Relaxed crystal structures

LuUO4 (P4/mmm), relaxed in r2SCAN:
{"group": "P4/mmm", "cell": {"a": 3.743, "c": 5.275}, "sites": [["Lu", "1a", 0, 0, 0], ["U", "1d", 0.5, 0.5, 0.5], ["O", "4i", 0, 0.5, 0.2568]]}

LaUO4 (R-3m), relaxed in r2SCAN:
{"group": "R-3m", "cell": {"a": 3.949, "c": 18.683}, "sites": [["U", "3a", 0, 0, 0], ["La", "3b", 0, 0, 0.5], ["O", "6c", 0, 0, 0.114], ["O", "6c", 0, 0, 0.3649]]}

AcUO4 (P4/mmm), relaxed in r2SCAN:
{"group": "P4/mmm", "cell": {"a": 3.875, "c": 5.803}, "sites": [["Ac", "1a", 0, 0, 0], ["U", "1d", 0.5, 0.5, 0.5], ["O", "4i", 0, 0.5, 0.282]]}

ZrTiO4 (I-4m2), relaxed in r2SCAN:
{"group": "I-4m2", "cell": {"a": 3.895, "c": 10.171}, "sites": [["Zr", "2a", 0, 0, 0], ["Ti", "2c", 0, 0.5, 0.25], ["O", "4e", 0, 0, 0.214], ["O", "4f", 0, 0.5, 0.0565]]}

AcPaO4 (I41/a), relaxed in r2SCAN:
{"group": "I4_1/a", "origin": 2, "cell": {"a": 5.692, "c": 11.122}, "sites": [["Pa", "4a", 0, 0.25, 0.125], ["Ac", "4b", 0, 0.25, 0.625], ["O", "16f", 0.2288, 0.0289, 0.2376]]}
